Relaxed structures: Fd-3m LiZn(100) on Fm-3m TiN(100)

1 cell of LiZn(100) on 2 of TiN(100), with [01-1] along [001]; the film is strained by −1.5% and −1.5% in the plane and +2.4% along its normal. The learned potential PET-MAD placed the film on the substrate, for up to three pairs of terminations. DFT then relaxed up to 6 Å on each side of the interface, with the rest of the substrate held and the rest of the film rigid, and the same atoms of each slab alone.

The interface (8 Li, 12 N, 12 Ti and 8 Zn atoms), relaxed in r2SCAN+rVV10:
40
Lattice="2.9929 2.9929 0 -2.9929 2.9929 0 0 0 38.4" pbc="T T F"
N -2.991 2.993 7.468
N 0.001 2.993 7.468
Ti -1.496 4.487 7.65
Ti 1.497 4.487 7.65
N -1.497 4.488 9.631
N 1.496 4.488 9.631
Ti -0.002 2.991 9.651
Ti 2.991 2.991 9.651
Ti 1.494 1.496 11.731
Ti 1.494 4.489 11.731
N 0 2.992 11.761
N 0 5.984 11.761
N 1.495 1.496 13.841
N 1.495 4.488 13.845
Ti -0.002 2.992 13.872
Ti 2.991 2.992 13.873
Ti 1.495 1.496 15.97
N -0.002 2.992 16.011
N 2.991 2.992 16.006
Ti 1.495 4.489 15.967
Ti 2.991 2.992 18.044
N 1.495 1.496 18.09
Ti -0.002 2.992 18.084
N 1.495 4.489 18.066
Li 1.495 1.495 20.049
Zn 1.495 4.488 20.133
Zn -0.001 2.992 21.526
Li 2.992 2.992 21.619
Zn -1.497 4.488 23.097
Li 1.495 4.488 23.105
Li 0 2.991 24.602
Zn 2.991 2.991 24.634
Li -1.497 4.487 26.161
Zn 1.496 4.488 26.155
Li 2.992 2.992 27.623
Zn -0.001 2.994 27.696
Li -1.498 1.499 29.161
Zn 1.494 1.499 29.246
Zn 2.988 2.994 30.596
Li -0.005 2.996 31.043

The strained slab of Fd-3m LiZn(100) alone (8 Li and 8 Zn atoms), relaxed in r2SCAN+rVV10:
16
Lattice="2.9929 2.9929 0 -2.9929 2.9929 0 0 0 25.6" pbc="T T F"
Li -1.495 4.486 7.102
Zn 1.498 4.486 7.565
Zn 0.002 2.989 8.952
Li 0.001 5.982 9.012
Zn -1.494 4.485 10.511
Li 1.498 4.485 10.564
Li 0.003 2.988 12.04
Zn 0.002 5.981 12.029
Li -1.494 4.482 13.559
Zn 1.499 4.484 13.553
Li 0.002 5.981 15.021
Zn 0.003 2.989 15.094
Li -1.494 1.494 16.559
Zn -1.496 4.487 16.643
Zn -0.001 5.983 17.994
Li -0.001 2.991 18.441
